Relaxed structures from a DFT study of the reaction O-Zr(C5H5)(NMe2)2* + O3 → O-Zr(NMe2)2(C5H5O3)* (oxidant's insertion; following O-H* + ZrCp(NMe2)3 → O-Zr(C5H5)(NMe2)2* + HNMe2; the grafted Zr is bonded to one O of the surface) on α-cristobalite SiO2(101) with 4.9 single silanols per nm²

They can include metastable forms and reference structures, such as a clean host or a free molecule. Learned potentials proposed many of the starting structures, and made any amorphous part.

A slab (C9H32N2O67Si32Zr), relaxed in r2SCAN+rVV10 with the first 40 atoms held:
143
Lattice="12.8567 0 0 -2.0524 12.6918 0 0 0 25" pbc="T T F"
H 7.08 2.814 6
H 3.353 5.987 6
H -0.375 9.16 6
H 8.755 12.333 6
H 1.73 0.184 6.474
H 10.859 3.357 6.474
H 7.132 6.53 6.474
H 3.405 9.703 6.474
O 5.86 1.102 7.332
O 2.133 4.275 7.332
O 11.262 7.448 7.332
O 7.535 10.621 7.332
Si 6.589 2.542 7.355
Si 2.862 5.715 7.355
Si -0.866 8.888 7.355
Si 8.264 12.061 7.355
Si 2.254 0.294 7.843
O 9.266 0.518 7.774
Si 11.383 3.467 7.843
O 5.539 3.691 7.774
Si 7.656 6.64 7.843
O 1.812 6.864 7.774
Si 3.929 9.813 7.843
O 10.942 10.037 7.774
O 0 2.816 7.898
O 9.129 5.989 7.898
O 5.402 9.162 7.898
O 1.675 12.335 7.898
Si 5.232 0.017 8.345
O 2.383 1.84 8.29
Si 1.505 3.19 8.345
O 11.512 5.013 8.29
Si 10.634 6.363 8.345
O 7.785 8.186 8.29
Si 6.907 9.536 8.345
O 4.058 11.358 8.29
O 7.806 2.577 8.414
O 4.078 5.75 8.414
O 0.351 8.923 8.414
O 9.48 12.096 8.414
Si 1.648 8.066 8.838
Si 10.777 11.238 8.845
Si 9.106 1.719 8.851
O 10.408 2.674 8.865
Si 5.377 4.892 8.856
O 6.68 5.846 8.865
O 2.954 9.017 8.866
O -0.774 12.19 8.865
O 5.264 0.627 9.844
O 1.52 3.843 9.824
O 10.673 6.995 9.829
O 6.968 10.153 9.832
O 8.913 1.144 10.347
O 1.421 7.461 10.314
O 10.551 10.646 10.326
O 5.183 4.336 10.364
O 9.263 5.304 11.245
Si 4.666 0.377 11.323
O 0.165 2.14 11.259
Si 0.912 3.574 11.292
Si 10.043 6.723 11.285
O 5.558 8.487 11.288
Si 6.353 9.898 11.295
O 1.81 11.671 11.326
O 5.332 11.102 11.625
O 3.659 1.583 11.697
O -0.113 4.751 11.708
O 9.02 7.917 11.652
Si 1.982 7.669 11.808
Si -1.734 10.832 11.826
Si 9.454 1.329 11.863
Si 5.707 4.509 11.888
O -0.274 10.162 11.945
O 10.926 0.688 12.024
O 3.445 7.006 11.955
O 7.181 3.883 12.059
O 2.129 9.225 12.203
O -1.589 12.395 12.211
Si 12.46 1.069 12.341
O 9.576 2.89 12.262
O 5.817 6.064 12.323
Si 4.955 7.429 12.346
O 5.849 0.378 12.431
O 2.104 3.596 12.383
Si 8.72 4.254 12.357
O 11.207 6.718 12.406
O 7.516 9.902 12.416
Si 1.235 10.575 12.371
O 8.431 0.555 12.843
Si 3.409 2.74 12.796
Si -0.301 5.924 12.809
O 0.963 6.936 12.827
Si 8.851 9.06 12.791
O 10.108 10.077 12.834
Si 5.132 12.221 12.779
O 4.692 3.72 12.871
O 12.558 1.687 13.837
O 8.85 4.925 13.837
O 5.052 8.167 13.799
O 1.318 11.096 13.88
H 0.555 2.023 14.133
O 3.013 2.118 14.248
H 5.097 10.525 14.194
O 4.957 11.479 14.215
H 9.72 4.896 14.251
O -0.512 5.326 14.301
H 8.4 7.499 14.312
O 8.74 8.397 14.265
H 2.169 8.611 14.37
H 3.486 1.357 14.602
H 4.711 7.672 14.556
H 10.662 11.698 14.773
H 0.129 5.567 14.983
H -0.7 12.582 15.058
O 2.988 7.121 15.431
C 2.297 8.402 15.429
H 0.05 8.148 15.613
C -1.481 11.982 15.552
Zr 1.075 10.986 15.88
H 3.55 12.479 15.851
H 10.187 9.669 15.967
H 5.126 1.481 16.053
H 3.961 9.809 16.053
C 0.966 8.077 16.209
C 2.949 9.481 16.241
N -0.917 10.812 16.213
H -1.991 12.651 16.257
C 5.071 0.482 16.509
O 1.084 6.651 16.469
O 2.495 6.472 16.618
N 3.693 0.059 16.725
C 10.89 9.977 16.751
H 2.894 1.986 17.064
H 11.3 9.08 17.211
C 1.049 8.944 17.434
H 5.621 0.533 17.459
C 2.945 0.998 17.538
C 2.321 9.495 17.505
H 10.315 10.515 17.517
H 1.929 0.638 17.697
H 0.352 8.866 18.252
H 2.693 10.048 18.36
H 3.419 1.126 18.52
